Relaxed crystal structures

Cu4MoO5 (P4/nmm), relaxed in r2SCAN:
{"group": "P4/nmm", "origin": 2, "cell": {"a": 6.288, "c": 6.857}, "sites": [["Cu", "8i", 0.25, 0.552, 0.1901], ["Mo", "2c", 0.25, 0.25, 0.7155], ["O", "2c", 0.25, 0.25, 0.4645], ["O", "8j", 0.0424, 0.0424, 0.7903]]}

Cu4MoO5 (I-4), relaxed in r2SCAN:
{"group": "I-4", "cell": {"a": 7.842, "c": 4.428}, "sites": [["Mo", "2a", 0, 0, 0], ["O", "2c", 0, 0.5, 0.25], ["O", "8g", 0.1526, 0.1096, 0.2276], ["Cu", "8g", 0.3372, 0.0498, 0.4585]]}

Cu4MoO5 (I4), relaxed in r2SCAN:
{"group": "I4", "cell": {"a": 8.133, "c": 3.938}, "sites": [["Mo", "2a", 0, 0, 0.08], ["O", "2a", 0, 0, 0.5234], ["O", "8c", 0.2344, -0.0063, 0.0143], ["Cu", "8c", 0.382, 0.1185, 0.2523]]}

Cu4MoO5 (P4mm), no spin, relaxed in r2SCAN:
{"group": "P4mm", "cell": {"a": 6.333, "c": 3.894}, "sites": [["Mo", "1a", 0, 0, 0.08], ["O", "1a", 0, 0, 0.5251], ["O", "4d", 0.213, 0.213, 0.0169], ["Cu", "4f", 0.2133, 0.5, 1.0107]]}

Cu4MoO5 (P42nm), relaxed in r2SCAN:
{"group": "P4_2nm", "cell": {"a": 8.134, "c": 3.939}, "sites": [["Mo", "2a", 0, 0, 0.08], ["O", "2a", 0, 0, 0.5228], ["O", "8d", 0.2344, 0.9984, 0.0133], ["Cu", "8d", 0.3831, 0.1212, 0.2516]]}

Cu4MoO5 (P4212), relaxed in r2SCAN:
{"group": "P42_12", "cell": {"a": 8.115, "c": 3.943}, "sites": [["Mo", "2c", 0, 0.5, 0.3447], ["O", "2c", 0, 0.5, 0.7873], ["O", "8g", 0.0138, 0.2655, 0.2782], ["Cu", "4e", 0.1232, 0.1232, 0], ["Cu", "4f", 0.3851, 0.3851, 0.5]]}

Cu4MoO5 (Cm), relaxed in r2SCAN:
{"group": "Cm", "cell": {"a": 5.603, "b": 5.561, "c": 8.437, "beta": 87.1}, "sites": [["Mo", "2a", 0.05, 0, 0], ["O", "4b", 0.2469, 0.244, -0.0008], ["O", "2a", 0.9599, 0, 0.2217], ["O", "2a", 0.9985, 0, 0.7775], ["O", "2a", 0.441, 0, 0.5003], ["Cu", "2a", 0.1848, 0, 0.3715], ["Cu", "2a", 0.7054, 0, 0.3626], ["Cu", "4b", 0.9602, 0.2394, 0.6335]]}

Cu4MoO5 (P21), relaxed in r2SCAN:
{"group": "P2_1", "cell": {"a": 3.984, "b": 7.759, "c": 8.489, "beta": 87.76}, "sites": [["Mo", "2a", 0.0702, 0.025, 0.0009], ["O", "2a", 0.5054, 0.0062, 0.0002], ["O", "2a", 0.0085, 0.25, 1.0016], ["O", "2a", 0.9841, 0.9898, 0.2222], ["O", "2a", 1.0256, 0.9949, 0.7787], ["O", "2a", 0.5019, 0.2204, 0.5012], ["Cu", "2a", 0.2277, 0.0983, 0.3713], ["Cu", "2a", 0.7571, 0.3566, 0.3655], ["Cu", "2a", 0.2519, 0.3578, 0.6371], ["Cu", "2a", 0.7659, 0.0971, 0.6338]]}

Cu4MoO5 (Cm), no spin, relaxed in r2SCAN:
{"group": "Cm", "cell": {"a": 5.663, "b": 5.628, "c": 16.666, "beta": 88.25}, "sites": [["O", "2a", 0.985, 0, 0], ["Mo", "2a", 0.0568, 0, 0.1097], ["Mo", "2a", 0.0741, 0, 0.8901], ["O", "4b", 0.2492, 0.2399, 0.1099], ["O", "4b", 0.2666, 0.2399, 0.8892], ["O", "2a", 0.9623, 0, 0.2207], ["O", "2a", 1.0065, 0, 0.7783], ["O", "2a", 0.452, 0, 0.3588], ["O", "2a", 0.951, 0, 0.5005], ["O", "2a", 0.4389, 0, 0.6412], ["Cu", "2a", 0.1903, 0, 0.296], ["Cu", "2a", 0.7123, 0, 0.2908], ["Cu", "4b", 0.9532, 0.2489, 0.4292], ["Cu", "2a", 0.194, 0, 0.5713], ["Cu", "2a", 0.6952, 0, 0.5709], ["Cu", "4b", 0.9621, 0.2383, 0.7064]]}

Cu4MoO5 (P2), no spin, relaxed in r2SCAN:
{"group": "P2", "cell": {"a": 3.768, "b": 4.067, "c": 8.535, "beta": 87.23}, "sites": [["Mo", "1a", 0, 0.07, 0], ["O", "1a", 0, 0.4927, 0], ["O", "1c", 0.5, 0.0005, 0], ["O", "2e", -0.0281, -0.0065, 0.2228], ["O", "1d", 0.5, 0.4459, 0.5], ["Cu", "2e", 0.235, 0.1973, 0.3679], ["Cu", "2e", 0.7457, 0.7238, 0.3639]]}

Cu4MoO5 (C2/m), relaxed in r2SCAN:
{"group": "C2/m", "cell": {"a": 5.574, "b": 5.561, "c": 16.916, "beta": 93.03}, "sites": [["Cu", "2a", 0, 0, 0], ["Cu", "2b", 0, 0.5, 0], ["O", "4i", 0.2593, 0, 0.0689], ["Mo", "4i", 0.3483, 0, 0.18], ["O", "8j", 0.5464, 0.2443, 0.1804], ["O", "4i", 0.299, 0, 0.2911], ["Cu", "8j", 0.2582, 0.2392, 0.3626], ["O", "4i", 0.7391, 0, 0.4288], ["Cu", "2c", 0, 0, 0.5], ["Cu", "2d", 0, 0.5, 0.5]]}
